Relaxed structures from a DFT study of these cases:
- an O vacancy near the interface of amorphous SiO2 on amorphous InGaZnO4
- an O vacancy with added F near the interface of amorphous SiO2 on amorphous InGaZnO4

They can include metastable forms and reference structures, such as a clean host or a free molecule. Learned potentials proposed many of the starting structures, and made any amorphous part.

A periodic cell (FGa20In20O150Si35Zn20, net moment 1 μB), relaxed in HSE06:
246
Lattice="11 0 0 0 11 0 0 0 26.3236" pbc="T T T"
Si 2.979 7.83 -0.001
Si 9.408 10.12 0.056
O 7.738 10.129 0.223
O 9.963 0.572 0.273
O 6.886 2.017 0.387
Zn 9.015 2.17 0.483
O 4.704 3.715 0.585
Zn 0.483 5.799 0.591
O 1.469 7.58 0.571
Ga 6.353 0.308 0.726
O 2.152 2.524 0.717
O 2.544 10.566 0.849
In 5.282 5.92 0.88
O 9.574 6.047 0.897
O 6.776 7.41 0.862
O 4.174 7.957 1.1
O 9.981 9.043 1.142
In 8.648 7.525 1.907
Zn 3.008 3.847 1.971
O 9.103 3.176 2.122
Ga 0.686 8.624 2.068
In 1.924 0.98 2.192
O 1.043 4.761 2.215
O 5.98 10.81 2.418
Zn 4.526 9.296 2.525
O 4.272 5.367 2.644
Ga 10.703 3.605 2.868
O 0.671 10.318 3.044
O 10.62 7.388 3.106
O 2.23 8.275 3.103
O 5.963 2.77 3.182
Zn 7.83 2.451 3.339
O 0.489 2.033 3.355
O 3.138 2.428 3.403
O 3.488 10.75 3.398
O 8.033 8.526 3.605
Ga 5.508 4.45 3.749
Zn 3.552 6.96 3.705
O 6.968 5.563 3.834
Zn 7.324 10.284 3.797
Zn 0.701 5.934 3.942
In 4.969 1.121 3.985
O 8.505 0.814 4.16
O 5.024 8.181 4.19
Ga 2.114 9.811 4.204
O 10.29 4.503 4.488
In 10.579 0.606 4.598
Zn 6.704 7.347 4.775
In 9.757 8.145 4.853
O 2.34 6.088 4.952
Ga 2.492 2.144 5.135
O 6.128 10.854 5.25
In 8.338 4.912 5.346
O 1.674 0.501 5.383
O 4.709 4.54 5.417
O 7.235 3.148 5.587
O 10.522 9.808 5.66
O 8.411 6.915 5.803
O 2.584 8.983 5.766
O 4.19 1.827 5.873
Zn 4.956 9.273 5.914
O 0.095 6.99 6.098
O 1.809 3.502 6.215
In 7.854 1.216 6.298
O 10.033 1.829 6.258
Zn 10.812 3.617 6.298
Ga 3.096 4.924 6.27
Ga 1.825 7.475 6.499
Ga 5.598 3.493 6.706
O 6.137 7.937 6.942
O 9.392 4.762 7.255
In 1.963 10.436 7.264
O 2.916 6.321 7.442
O 8.146 10.463 7.365
O 4.215 10.121 7.549
Ga 4.452 0.94 7.606
O 6.073 1.807 7.579
Ga 9.991 6.566 7.551
Zn 10.005 9.794 7.554
O 6.523 4.877 7.669
Ga 7.47 8.819 7.833
O 3.933 3.846 7.86
O 2.699 1.215 8.166
O 9.167 8.089 8.2
O 1.513 8.57 8.196
Zn 10.296 1.614 8.286
O 8.427 2.192 8.41
Ga 2.341 2.972 8.433
Zn 5.658 6.597 8.359
O 0.261 10.951 8.411
Ga 7.916 3.994 8.566
O 0.509 3.203 8.705
O 0.322 6.101 8.805
Ga 6.749 1.466 9.374
In 2.264 6.921 9.39
O 4.322 7.597 9.483
O 6.821 9.112 9.552
O 4.987 0.68 9.664
Ga 10.747 4.601 9.665
In 4.718 9.583 9.667
Zn 4.782 4.049 9.782
O 6.577 3.279 9.908
O 8.914 4.829 9.899
Zn 0.88 9.58 9.964
O 3.078 2.973 10.22
O 6.288 6.116 10.412
O 3.48 5.51 10.551
O 2.824 10.074 10.709
O 7.635 0.706 10.794
O 10.275 10.31 10.819
In 8.305 9.692 10.859
In 3.128 1.071 10.97
O 1.371 7.938 11.082
Ga 7.915 5.781 11.194
O 0.519 4.901 11.314
Ga 4.768 6.69 11.291
O 9.764 2.467 11.423
Zn 2.359 4.229 11.512
O 8.988 7.184 11.658
Ga 10.582 0.853 11.82
In 7.737 2.615 11.783
O 1.276 1.542 11.978
O 4.732 8.439 12.039
O 5.726 2.452 12.338
In 0.119 6.836 12.325
Zn 10.573 3.775 12.626
O 7.6 4.578 12.556
In 2.684 8.854 12.691
O 7.561 9.442 12.775
O 3.607 1.083 13.038
O 4.565 5.656 13.05
O 2.462 4.112 13.444
O 2.19 6.8 13.363
O 9.92 10.993 13.376
Si 5.114 1.488 13.516
Zn 8.501 7.854 13.481
Ga 5.742 9.148 13.496
O 5.927 0.083 13.636
O 10.397 8.331 13.643
O 10.292 5.433 13.673
O 1.367 10.081 13.706
Zn 7.906 0.154 13.756
In 5.954 4.168 13.858
Si 3.119 5.568 13.872
In 1.923 1.999 13.994
O 8.241 2.057 14.007
O 10.877 2.618 14.145
Si 10.835 9.818 14.085
O 6.657 7.72 14.367
O 4.071 9.159 14.493
O 5.103 2.49 14.753
Si 9.486 2.495 14.974
Si 9.78 5.416 15.2
O 8.655 6.592 15.37
O 6.363 5.253 15.481
O 3.416 5.59 15.462
O 9.144 3.975 15.553
Si 7.011 6.679 15.575
O 10.37 9.951 15.643
O 2.101 1.94 15.976
Si 4.057 9.637 16.053
O 9.741 1.476 16.201
O 0.014 5.732 16.185
O 5.377 10.55 16.222
O 7.897 10.725 16.36
O 2.76 10.463 16.513
Si 9.507 10.926 16.582
O 4.402 3.695 17.045
Si 3.593 5.066 16.986
O 6.662 7.341 17.002
O 4.241 8.416 17.081
Si 6.522 0.141 17.16
Si 2.479 0.943 17.151
O 6.319 1.732 17.331
O 2.094 4.888 17.601
Si 0.564 5.399 17.651
Si 5.28 7.443 17.836
Si 4.991 2.486 17.907
O 4.456 6.066 17.93
O 3.799 1.391 18.01
O 9.925 10.601 18.094
O 1.271 0.825 18.23
O 10.575 4.323 18.358
O 0.524 6.762 18.522
O 6.508 10.472 18.629
Si 10.898 0.528 18.997
O 10.002 1.859 19.24
O 5.78 8.022 19.276
O 5.485 3.078 19.35
Si 10.321 3.376 19.636
O 2.616 7.927 19.676
Si 5.889 9.566 19.8
Si 1.222 7.135 19.914
O 4.348 9.914 20.176
O 3.197 3.731 20.255
O 0.2 10.782 20.385
O 0.689 3.273 20.469
Si 4.768 3.789 20.597
O 9.166 3.976 20.615
O 0.271 8.143 20.741
O 5.101 5.358 20.838
O 1.515 5.774 20.754
Si 3.371 8.805 20.817
Si 1.856 4.219 20.959
O 6.742 9.809 21.141
Si 0.661 9.597 21.361
O 2.251 9.617 21.644
O 4.143 7.744 21.765
O 5.11 3.023 21.972
Si 4.996 6.414 22.052
Si 8.924 3.959 22.212
O 6.516 6.859 22.322
F 2.064 3.926 22.493
O 7.665 3.034 22.594
O 8.923 8.089 22.673
Si 6.866 10.394 22.653
O 6.173 0.84 22.836
O 8.655 5.449 22.822
O 10.941 9.785 22.779
O 10.29 3.51 22.948
O 8.454 10.647 22.925
Si 6.208 2.438 22.987
Si 7.93 6.885 23.049
O 4.315 5.668 23.346
Si 9.481 9.475 23.331
O 6.29 9.327 23.7
O 1.755 6.147 23.874
Si 3.108 5.38 24.39
O 5.828 2.88 24.503
Si 10.73 3.563 24.509
O 7.715 6.949 24.66
O 0.825 2.412 24.765
O 2.981 3.845 24.88
O 9.579 9.38 24.939
O 3.074 1.02 25.048
O 0.152 5.024 25.104
O 3.099 9.062 25.242
O 9.302 3.349 25.302
Si 2.309 2.437 25.427
In 6.59 8.635 25.534
In 8.669 5.335 25.591
O 3.547 6.325 25.731
Si 3.41 10.599 25.83
O 5.047 10.517 26.043
Si 6.001 3.271 26.072
O 6.816 4.683 26.209

A periodic cell (FGa20In20O150Si35Zn20, charge -1), relaxed in HSE06:
246
Lattice="11 0 0 0 11 0 0 0 26.3236" pbc="T T T"
O 4.701 10.321 0.106
O 7.593 9.994 0.174
Si 9.284 10.159 0.177
O 6.658 1.937 0.42
O 1.465 7.485 0.48
O 4.597 3.799 0.56
Zn 0.331 5.78 0.596
Ga 6.273 0.192 0.739
O 9.652 0.577 0.747
Zn 8.796 2.22 0.656
O 2.153 2.478 0.729
O 2.055 10.441 0.797
In 5.349 5.847 0.887
O 9.403 6.086 0.888
O 9.939 9.016 1.159
O 6.343 7.652 1.292
In 8.408 7.641 1.69
Ga 0.89 8.704 1.871
Zn 2.99 3.858 1.955
In 1.903 0.986 2.205
O 9.025 3.288 2.248
O 1.03 4.717 2.187
O 6.079 10.787 2.496
Zn 4.707 9.293 2.643
O 4.314 5.39 2.676
O 2.781 8.418 2.775
Ga 10.693 3.59 2.883
O 0.063 7.458 3.077
O 0.769 10.208 3.122
O 5.986 2.797 3.211
O 0.438 1.984 3.313
O 3.538 10.889 3.301
O 3.116 2.51 3.432
Zn 7.851 2.48 3.498
O 8.164 8.519 3.576
Zn 3.69 6.971 3.745
Ga 5.543 4.479 3.773
Zn 7.455 10.282 3.839
O 7.011 5.573 3.909
Zn 0.852 5.879 3.878
In 5.04 1.143 4.011
Ga 2.297 9.761 4.081
O 8.567 0.832 4.248
O 5.153 8.203 4.296
O 10.396 4.513 4.523
In 10.653 0.587 4.64
In 9.957 8.127 4.683
Zn 6.865 7.38 4.78
O 2.444 6.121 4.949
Ga 2.56 2.179 5.163
In 8.436 4.935 5.338
O 6.215 10.87 5.282
O 1.732 0.548 5.391
O 4.772 4.542 5.451
O 7.328 3.16 5.605
O 2.616 8.996 5.685
O 10.447 9.813 5.675
O 8.597 6.948 5.78
O 4.252 1.831 5.89
Zn 5.107 9.3 5.98
O 0.193 7.024 6.086
In 7.94 1.224 6.345
O 10.119 1.842 6.302
O 1.887 3.535 6.273
Zn 10.881 3.636 6.327
Ga 3.173 4.956 6.292
Ga 1.904 7.502 6.496
Ga 5.683 3.521 6.732
O 6.256 7.953 6.994
In 2.024 10.473 7.22
O 9.453 4.788 7.275
O 3.007 6.363 7.447
Ga 10.025 6.625 7.479
O 8.181 10.541 7.534
Ga 4.517 0.965 7.631
O 6.141 1.835 7.593
Zn 10.05 9.809 7.561
O 4.265 10.141 7.553
O 6.596 4.908 7.687
O 4.012 3.87 7.89
Ga 7.546 8.855 7.909
O 2.76 1.239 8.189
O 9.232 8.114 8.248
O 1.614 8.614 8.168
Zn 10.373 1.635 8.318
O 8.502 2.23 8.446
Ga 2.402 3.004 8.433
Zn 5.725 6.628 8.391
O 0.33 10.96 8.413
Ga 7.992 4.033 8.579
O 0.57 3.241 8.736
O 0.377 6.157 8.767
Ga 6.838 1.482 9.382
In 2.309 6.965 9.386
O 4.368 7.639 9.499
Ga 10.801 4.675 9.645
O 6.866 9.111 9.62
O 5.057 0.707 9.668
In 4.771 9.618 9.699
Zn 4.842 4.078 9.8
O 6.639 3.303 9.917
O 8.968 4.88 9.922
Zn 0.944 9.641 9.955
O 3.13 3.017 10.236
O 6.324 6.142 10.424
O 3.521 5.556 10.559
O 2.881 10.123 10.744
O 7.686 0.734 10.836
O 10.335 10.359 10.834
In 8.377 9.708 10.881
In 3.187 1.121 10.984
O 1.412 7.996 11.077
Ga 7.962 5.844 11.201
O 0.556 4.97 11.311
Ga 4.806 6.736 11.303
O 9.802 2.51 11.435
Zn 2.393 4.284 11.51
O 9.016 7.267 11.662
Ga 10.626 0.902 11.837
In 7.771 2.679 11.781
O 1.324 1.583 11.984
O 4.78 8.486 12.054
In 0.16 6.904 12.331
O 5.763 2.522 12.35
Zn 10.592 3.844 12.615
O 7.638 4.645 12.566
In 2.729 8.92 12.716
O 7.608 9.487 12.793
O 3.656 1.152 13.055
O 4.607 5.718 13.066
O 9.969 0.043 13.395
O 2.496 4.186 13.444
O 2.231 6.869 13.37
Si 5.165 1.556 13.533
Zn 8.539 7.897 13.517
Ga 5.801 9.203 13.506
O 5.977 0.148 13.642
O 10.275 5.501 13.65
Zn 7.952 0.225 13.689
O 10.429 8.38 13.672
O 1.397 10.114 13.758
In 6.006 4.24 13.888
Si 3.159 5.635 13.886
In 1.958 2.079 13.984
O 8.275 2.112 13.993
O 10.908 2.685 14.137
Si 10.859 9.867 14.134
O 6.712 7.789 14.412
O 4.154 9.236 14.501
O 5.17 2.554 14.774
Si 9.518 2.542 14.968
Si 9.801 5.46 15.194
O 8.691 6.641 15.421
O 9.159 4.021 15.542
O 6.391 5.331 15.514
O 3.452 5.664 15.474
Si 7.047 6.752 15.631
O 10.342 9.995 15.679
O 2.187 2.066 15.951
O 0.076 5.74 16.124
Si 4.14 9.73 16.058
O 9.765 1.516 16.182
O 5.45 10.644 16.283
O 2.831 10.571 16.43
O 7.927 10.785 16.587
Si 9.537 10.991 16.664
Si 3.619 5.164 17.012
Si 2.564 1.036 17.098
O 4.426 3.79 17.073
O 6.689 7.419 17.055
O 4.276 8.508 17.087
Si 6.531 0.236 17.309
O 6.361 1.842 17.444
O 2.117 5.02 17.62
Si 0.604 5.586 17.63
Si 5.298 7.546 17.883
O 3.856 1.46 17.994
Si 5.006 2.594 17.965
O 4.478 6.165 17.955
O 1.381 0.877 18.162
O 10.037 10.722 18.162
O 0.578 7.068 18.282
O 10.6 4.632 18.47
O 6.391 10.604 18.79
Si 0.033 0.702 18.986
O 10.235 2.095 19.061
O 5.743 8.134 19.328
O 5.36 3.188 19.435
Si 10.399 3.566 19.665
O 2.562 8.12 19.684
Si 1.099 7.431 19.757
Si 5.821 9.643 19.953
O 0.396 0.081 20.415
O 3.14 4.189 20.386
O 4.29 9.96 20.401
O 0.104 8.46 20.502
O 0.709 3.515 20.603
O 9.14 3.895 20.639
O 1.229 6.066 20.596
Si 4.706 3.969 20.677
O 5.31 5.45 20.929
Si 3.281 8.83 20.957
Si 1.756 4.625 21.067
Si 0.553 9.78 21.343
O 6.687 9.812 21.296
F 9.123 1.529 21.571
O 4.027 7.675 21.818
O 2.101 9.556 21.799
Si 8.944 3.039 22.013
O 4.884 3.105 22.026
Si 5.026 6.446 22.174
O 7.449 3.128 22.591
O 6.444 7.023 22.616
O 10.656 9.978 22.641
O 1.901 4.694 22.661
O 5.95 0.912 22.777
Si 6.607 10.435 22.814
Si 6.021 2.494 22.99
O 10.148 3.343 23.033
O 8.799 8.187 23.042
O 8.14 10.682 23.291
O 4.32 5.567 23.372
O 8.541 5.59 23.497
Si 7.801 6.994 23.49
Si 9.344 9.637 23.489
O 5.802 9.527 23.846
Si 2.856 5.061 23.89
O 5.693 2.891 24.53
Si 10.541 3.366 24.601
O 2.262 6.368 24.663
O 0.701 2.255 24.843
O 2.888 3.704 24.794
O 9.797 9.735 25.031
O 2.98 0.922 25.121
O 7.395 7.208 25.073
O 2.788 9.096 25.074
O 10.951 4.799 25.244
O 9.113 3.094 25.346
Si 2.206 2.353 25.432
In 8.668 5.23 25.498
In 5.948 8.569 25.624
Si 2.655 7.572 25.669
Si 3.106 10.483 25.893
Si 5.898 3.252 26.087
O 4.194 7.256 26.146
O 6.829 4.589 26.31

A periodic cell (Ga20In20O150Si35Zn20), relaxed in r2SCAN:
245
Lattice="11 0 0 0 11 0 0 0 26.3236" pbc="T T T"
O 4.768 10.277 0.042
Si 9.328 10.061 0.096
O 7.636 9.95 0.165
O 9.774 0.533 0.434
O 6.736 1.873 0.396
O 1.557 7.458 0.505
Zn 8.852 2.132 0.607
O 4.655 3.729 0.561
Zn 0.46 5.763 0.581
Ga 6.293 0.137 0.721
O 2.175 2.491 0.719
O 2.118 10.418 0.8
In 5.415 5.777 0.917
O 9.553 6.006 0.982
O 6.655 7.449 1.142
O 10.011 9.016 1.163
In 8.645 7.551 1.898
Ga 0.928 8.698 1.895
Zn 3.009 3.863 1.971
In 1.906 0.987 2.188
O 9.049 3.218 2.183
O 1.07 4.715 2.189
O 6.068 10.76 2.483
O 4.316 5.385 2.667
Zn 4.632 9.355 2.699
O 2.72 8.436 2.822
Ga 10.695 3.596 2.86
O 10.964 7.455 3.076
O 0.744 10.226 3.125
O 6.011 2.823 3.155
O 0.454 1.996 3.313
O 3.523 10.909 3.316
O 3.147 2.518 3.432
Zn 7.868 2.469 3.477
Zn 3.674 6.972 3.736
O 8.171 8.527 3.671
Ga 5.567 4.491 3.778
O 7.029 5.609 3.906
Zn 0.809 5.89 3.901
Zn 7.415 10.267 3.862
In 5.046 1.185 3.999
Ga 2.256 9.825 4.143
O 8.565 0.805 4.229
O 5.147 8.195 4.249
O 10.371 4.51 4.498
In 10.652 0.59 4.649
In 9.97 8.159 4.785
O 2.43 6.115 4.924
Zn 6.842 7.382 4.872
Ga 2.57 2.193 5.163
O 6.169 10.864 5.271
O 1.764 0.54 5.381
O 4.779 4.564 5.441
In 8.409 4.919 5.377
O 7.3 3.128 5.565
O 2.664 8.988 5.695
O 8.605 6.938 5.85
O 10.594 9.819 5.758
O 4.271 1.872 5.906
Zn 5.039 9.289 5.961
O 0.205 6.977 6.09
O 10.122 1.841 6.3
O 1.879 3.542 6.264
Zn 10.882 3.635 6.326
Ga 3.169 4.963 6.276
In 7.937 1.216 6.354
Ga 1.907 7.507 6.504
Ga 5.645 3.484 6.725
O 6.224 7.913 6.93
In 2.006 10.466 7.24
O 9.46 4.749 7.281
O 3.032 6.371 7.433
Ga 10.015 6.601 7.495
O 8.181 10.474 7.457
O 6.148 1.805 7.602
O 6.607 4.888 7.643
Zn 10.05 9.802 7.633
O 4.255 10.121 7.561
Ga 4.519 0.942 7.653
O 4.016 3.884 7.89
Ga 7.527 8.801 7.875
O 2.756 1.244 8.187
O 1.579 8.596 8.162
Zn 10.373 1.637 8.333
O 9.226 8.097 8.277
O 8.502 2.196 8.441
Ga 2.406 3.015 8.437
Zn 5.669 6.579 8.352
O 0.33 10.974 8.451
Ga 7.973 4.003 8.589
O 0.568 3.229 8.732
O 0.372 6.13 8.765
Ga 6.834 1.439 9.399
In 2.291 6.94 9.389
O 4.36 7.602 9.477
Ga 10.782 4.65 9.648
O 6.849 9.057 9.586
O 5.044 0.686 9.674
In 4.767 9.583 9.728
Zn 4.85 4.084 9.829
O 6.634 3.272 9.912
O 8.948 4.881 9.914
Zn 0.934 9.624 9.966
O 3.139 3.015 10.232
O 6.275 6.065 10.412
O 3.479 5.536 10.568
O 2.849 10.094 10.72
O 7.682 0.668 10.842
O 10.317 10.303 10.831
In 8.37 9.594 10.885
In 3.151 1.102 10.951
O 1.389 7.981 11.074
Ga 7.925 5.82 11.202
O 0.538 4.949 11.311
Ga 4.777 6.706 11.305
O 9.773 2.501 11.395
Zn 2.368 4.243 11.517
O 8.963 7.276 11.643
Ga 10.576 0.875 11.794
In 7.741 2.638 11.795
O 1.275 1.575 11.937
O 4.762 8.475 12.024
O 5.712 2.483 12.333
In 0.141 6.884 12.332
Zn 10.572 3.815 12.598
O 7.612 4.621 12.572
In 2.696 8.911 12.709
O 7.576 9.447 12.808
O 3.605 1.083 13.034
O 4.569 5.696 13.062
O 9.925 0.038 13.378
O 2.453 4.144 13.446
O 2.188 6.843 13.375
Si 5.108 1.51 13.518
Zn 8.511 7.869 13.534
Ga 5.756 9.172 13.509
O 5.931 0.107 13.638
O 10.237 5.479 13.629
Zn 7.91 0.185 13.678
O 10.406 8.373 13.67
O 1.368 10.147 13.736
In 5.958 4.194 13.88
Si 3.116 5.6 13.881
In 1.898 2 13.963
O 8.213 2.078 13.985
O 10.854 2.662 14.125
Si 10.832 9.871 14.116
O 6.64 7.728 14.38
O 4.076 9.191 14.491
O 5.096 2.506 14.765
Si 9.459 2.525 14.952
Si 9.755 5.43 15.172
O 8.651 6.627 15.392
O 9.08 4.004 15.511
O 6.354 5.273 15.522
O 3.419 5.623 15.471
Si 6.996 6.706 15.605
O 10.361 10.01 15.678
O 2.111 2 15.942
O 0.031 5.658 16.121
Si 4.049 9.668 16.058
O 9.709 1.527 16.196
O 5.375 10.568 16.258
O 2.737 10.497 16.48
O 7.891 10.734 16.458
Si 9.496 10.985 16.631
O 4.397 3.717 17.048
Si 3.59 5.092 16.997
O 6.645 7.385 17.026
Si 2.468 0.985 17.111
O 4.21 8.435 17.079
Si 6.506 0.159 17.226
O 6.313 1.759 17.375
O 2.091 4.92 17.615
Si 0.576 5.481 17.619
Si 4.963 2.501 17.918
Si 5.253 7.478 17.857
O 3.786 1.392 17.985
O 4.449 6.088 17.953
O 1.262 0.923 18.187
O 9.926 10.736 18.16
O 0.56 6.968 18.271
O 10.59 4.517 18.478
O 6.453 10.512 18.713
Si 10.921 0.686 19.024
O 10.071 2.042 19.279
O 5.727 8.053 19.307
O 5.356 3.061 19.397
O 2.596 8.076 19.592
Si 1.149 7.354 19.71
Si 10.344 3.551 19.751
Si 5.858 9.579 19.883
O 4.333 9.939 20.317
O 0.289 0.006 20.434
O 3.128 3.989 20.418
O 0.159 8.372 20.485
Si 4.71 3.824 20.648
O 1.337 6.002 20.567
O 0.662 3.486 20.675
O 9.121 4.092 20.693
O 5.276 5.334 20.847
Si 3.328 8.796 20.853
Si 1.781 4.548 21.082
O 6.718 9.741 21.236
Si 0.607 9.701 21.313
O 4.056 7.632 21.733
O 2.176 9.548 21.702
O 4.969 2.985 22.007
Si 5.025 6.378 22.056
Si 8.83 3.936 22.277
O 6.491 6.931 22.41
O 7.548 3 22.53
O 1.934 4.681 22.68
O 10.822 9.805 22.699
O 8.909 8.011 22.843
Si 6.745 10.331 22.764
O 6.068 0.8 22.852
Si 6.11 2.398 22.983
O 10.166 3.392 23.004
O 8.546 5.378 23.029
O 8.325 10.575 23.086
Si 7.859 6.855 23.221
O 4.387 5.535 23.317
Si 9.435 9.453 23.401
O 6.083 9.332 23.826
Si 2.935 5.035 23.883
O 5.776 2.85 24.507
Si 10.583 3.409 24.575
O 2.374 6.327 24.704
O 0.755 2.324 24.814
O 2.983 3.678 24.784
O 7.581 6.902 24.829
O 9.709 9.409 24.984
O 3.01 0.903 25.117
O 2.844 9.062 25.067
O 10.918 4.902 25.165
O 9.151 3.139 25.33
Si 2.264 2.348 25.424
In 8.716 5.24 25.621
In 6.191 8.434 25.633
Si 2.76 7.551 25.697
Si 3.167 10.454 25.886
Si 5.956 3.186 26.079
O 4.313 7.256 26.182
O 6.886 4.526 26.296
